Relaxed surfaces of MoGaGe (P3212)

Miller indices refer to the conventional cell with roughly a = 4.9 Å, c = 6.7 Å. A slab's termination, or an adsorbate's site, needn't be the most stable one. Unless it was free, the lattice is the bulk crystal's, which may come from another functional.

A (0001) slab (6 Ga, 6 Ge and 6 Mo atoms), relaxed in r2SCAN:
18
Lattice="4.8423 0 0 -2.4212 4.1936 0 0 0 25.6787" pbc="T T F"
Ge 2.439 2.765 7.199
Ga 0.002 4.091 7.2
Mo -0.005 1.273 7.416
Ge 3.541 0.728 9.512
Ga 1.181 2.117 9.487
Mo -1.282 3.521 9.528
Ge 1.243 0.73 11.727
Ga -1.179 2.11 11.74
Mo 1.254 3.516 11.724
Ga 0.004 4.16 13.938
Mo 0.003 1.349 13.955
Ge 2.41 2.752 13.951
Ge 3.562 0.763 16.167
Ga 1.179 2.112 16.192
Mo -1.269 3.544 16.151
Mo 1.317 3.562 18.262
Ge 1.247 0.699 18.48
Ga -1.121 2.147 18.479

A (0001) slab with CO added as an adsorbate (1 C, 18 Ga, 18 Ge, 18 Mo and 1 O atoms), relaxed in r2SCAN with the first 36 atoms held:
56
Lattice="0 8.3872 0 -7.2635 4.1936 0 0 0 25.6787" pbc="T T F"
Ge -2.403 2.765 5.949
Ga -4.841 4.091 5.95
Ge -4.824 6.958 5.949
Ga -7.262 8.285 5.95
Ga -2.419 8.285 5.95
Ge -7.245 11.152 5.949
Mo -0.005 1.273 6.166
Mo -2.426 5.466 6.166
Mo -4.847 9.66 6.166
Ga -3.661 2.117 8.237
Ga -6.082 6.31 8.237
Ga -1.24 6.31 8.237
Mo -1.282 3.521 8.278
Ge -3.722 4.921 8.262
Mo -3.703 7.714 8.278
Ge -6.144 9.115 8.262
Ge -1.301 9.115 8.262
Mo -6.124 11.908 8.278
Ga -1.179 2.11 10.49
Mo -3.588 3.516 10.474
Ge -6.021 4.924 10.477
Ge -1.178 4.924 10.477
Ga -3.6 6.304 10.49
Mo -6.009 7.71 10.474
Mo -1.167 7.71 10.474
Ge -3.6 9.117 10.477
Ga -6.021 10.497 10.49
Ge -2.432 2.752 12.701
Ga -4.838 4.16 12.688
Mo -7.261 5.543 12.705
Mo -2.418 5.543 12.705
Ge -4.853 6.946 12.701
Ge -0.011 6.946 12.701
Ga -7.259 8.353 12.688
Ga -2.417 8.353 12.688
Mo -4.839 9.737 12.705
Ge -1.276 0.739 14.886
Ga -3.656 2.124 14.945
Mo -6.135 3.543 14.905
Mo -1.247 3.524 14.876
Ge -3.708 4.947 14.922
Ga -6.081 6.307 14.922
Mo -3.672 7.727 14.924
Ge -6.121 9.149 14.927
Ga -1.226 6.272 14.967
Mo -3.584 3.562 17.047
Mo -5.944 7.727 17.016
Mo -1.153 7.767 17.078
Ga -1.239 2.053 17.212
Ge -5.987 4.977 17.179
Ga -3.353 6.278 17.237
Ge -3.723 9.139 17.216
Ga -6.043 10.595 17.246
Ge -1.131 4.69 17.259
C -1.217 7.618 19.077
O -1.248 7.545 20.228

A (0001) slab (18 Ga, 18 Ge and 18 Mo atoms), relaxed in r2SCAN with the first 36 atoms held:
54
Lattice="0 8.3872 0 -7.2635 4.1936 0 0 0 25.6787" pbc="T T F"
Ge -2.403 2.765 5.949
Ga -4.841 4.091 5.95
Ge -4.824 6.958 5.949
Ga -7.262 8.285 5.95
Ga -2.419 8.285 5.95
Ge -7.245 11.152 5.949
Mo -0.005 1.273 6.166
Mo -2.426 5.466 6.166
Mo -4.847 9.66 6.166
Ga -3.661 2.117 8.237
Ga -6.082 6.31 8.237
Ga -1.24 6.31 8.237
Mo -1.282 3.521 8.278
Ge -3.722 4.921 8.262
Mo -3.703 7.714 8.278
Ge -6.144 9.115 8.262
Ge -1.301 9.115 8.262
Mo -6.124 11.908 8.278
Ga -1.179 2.11 10.49
Mo -3.588 3.516 10.474
Ge -6.021 4.924 10.477
Ge -1.178 4.924 10.477
Ga -3.6 6.304 10.49
Mo -6.009 7.71 10.474
Mo -1.167 7.71 10.474
Ge -3.6 9.117 10.477
Ga -6.021 10.497 10.49
Ge -2.432 2.752 12.701
Ga -4.838 4.16 12.688
Mo -7.261 5.543 12.705
Mo -2.418 5.543 12.705
Ge -4.853 6.946 12.701
Ge -0.011 6.946 12.701
Ga -7.259 8.353 12.688
Ga -2.417 8.353 12.688
Mo -4.839 9.737 12.705
Ge -1.285 0.763 14.906
Ga -3.662 2.115 14.947
Mo -6.123 3.549 14.904
Mo -1.26 3.541 14.897
Ge -3.704 4.956 14.92
Ga -6.082 6.309 14.933
Ga -1.242 6.291 14.949
Mo -3.684 7.737 14.905
Ge -6.123 9.153 14.921
Mo -3.536 3.565 17.022
Mo -5.937 7.744 17.009
Mo -1.089 7.763 16.998
Ga -1.147 2.117 17.215
Ge -1.154 4.831 17.245
Ge -5.989 4.927 17.219
Ga -3.465 6.343 17.224
Ge -3.643 9.086 17.24
Ga -5.967 10.567 17.239

A (0001) slab (18 Ga, 18 Ge and 18 Mo atoms), relaxed in HSE06+D4 with the first 36 atoms held:
54
Lattice="0 8.3872 0 -7.2635 4.1936 0 0 0 25.6787" pbc="T T F"
Ge -2.403 2.765 5.949
Ga -4.841 4.091 5.95
Ge -4.824 6.958 5.949
Ga -7.262 8.285 5.95
Ga -2.419 8.285 5.95
Ge -7.245 11.152 5.949
Mo -0.005 1.273 6.166
Mo -2.426 5.466 6.166
Mo -4.847 9.66 6.166
Ga -3.661 2.117 8.237
Ga -6.082 6.31 8.237
Ga -1.24 6.31 8.237
Mo -1.282 3.521 8.278
Ge -3.722 4.921 8.262
Mo -3.703 7.714 8.278
Ge -6.144 9.115 8.262
Ge -1.301 9.115 8.262
Mo -6.124 11.908 8.278
Ga -1.179 2.11 10.49
Mo -3.588 3.516 10.474
Ge -6.021 4.924 10.477
Ge -1.178 4.924 10.477
Ga -3.6 6.304 10.49
Mo -6.009 7.71 10.474
Mo -1.167 7.71 10.474
Ge -3.6 9.117 10.477
Ga -6.021 10.497 10.49
Ge -2.432 2.752 12.701
Ga -4.838 4.16 12.688
Mo -7.261 5.543 12.705
Mo -2.418 5.543 12.705
Ge -4.853 6.946 12.701
Ge -0.011 6.946 12.701
Ga -7.259 8.353 12.688
Ga -2.417 8.353 12.688
Mo -4.839 9.737 12.705
Ge -1.29 0.777 14.872
Ga -3.67 2.119 14.895
Mo -6.133 3.552 14.893
Mo -1.291 3.552 14.893
Ge -3.712 4.971 14.872
Ga -6.091 6.313 14.895
Ga -1.249 6.313 14.895
Mo -3.712 7.746 14.893
Ge -6.133 9.165 14.872
Mo -3.414 3.565 16.926
Mo -5.835 7.758 16.926
Mo -0.992 7.758 16.926
Ga -1.017 2.143 17.159
Ge -5.981 4.946 17.186
Ge -1.138 4.946 17.186
Ga -3.438 6.336 17.159
Ge -3.559 9.14 17.186
Ga -5.859 10.53 17.159

A (0001) slab with CO added as an adsorbate (1 C, 18 Ga, 18 Ge, 18 Mo and 1 O atoms), relaxed in HSE06+D4 with the first 36 atoms held:
56
Lattice="0 8.3872 0 -7.2635 4.1936 0 0 0 25.6787" pbc="T T F"
Ge -2.403 2.765 5.949
Ga -4.841 4.091 5.95
Ge -4.824 6.958 5.949
Ga -7.262 8.285 5.95
Ga -2.419 8.285 5.95
Ge -7.245 11.152 5.949
Mo -0.005 1.273 6.166
Mo -2.426 5.466 6.166
Mo -4.847 9.66 6.166
Ga -3.661 2.117 8.237
Ga -6.082 6.31 8.237
Ga -1.24 6.31 8.237
Mo -1.282 3.521 8.278
Ge -3.722 4.921 8.262
Mo -3.703 7.714 8.278
Ge -6.144 9.115 8.262
Ge -1.301 9.115 8.262
Mo -6.124 11.908 8.278
Ga -1.179 2.11 10.49
Mo -3.588 3.516 10.474
Ge -6.021 4.924 10.477
Ge -1.178 4.924 10.477
Ga -3.6 6.304 10.49
Mo -6.009 7.71 10.474
Mo -1.167 7.71 10.474
Ge -3.6 9.117 10.477
Ga -6.021 10.497 10.49
Ge -2.432 2.752 12.701
Ga -4.838 4.16 12.688
Mo -7.261 5.543 12.705
Mo -2.418 5.543 12.705
Ge -4.853 6.946 12.701
Ge -0.011 6.946 12.701
Ga -7.259 8.353 12.688
Ga -2.417 8.353 12.688
Mo -4.839 9.737 12.705
Ge -1.279 0.758 14.843
Mo -1.254 3.531 14.843
Ga -3.656 2.14 14.907
Mo -6.152 3.553 14.879
Ge -3.714 4.961 14.881
Ga -6.089 6.324 14.874
Ga -1.23 6.274 14.921
Mo -3.69 7.738 14.905
Ge -6.12 9.167 14.886
Mo -5.898 7.732 16.938
Mo -3.548 3.584 16.987
Mo -1.11 7.776 16.982
Ga -1.247 2.051 17.147
Ge -5.986 5.01 17.108
Ge -1.077 4.702 17.186
Ga -3.263 6.256 17.17
Ge -3.712 9.16 17.159
Ga -5.985 10.616 17.192
C -1.158 7.616 18.969
O -1.18 7.543 20.114
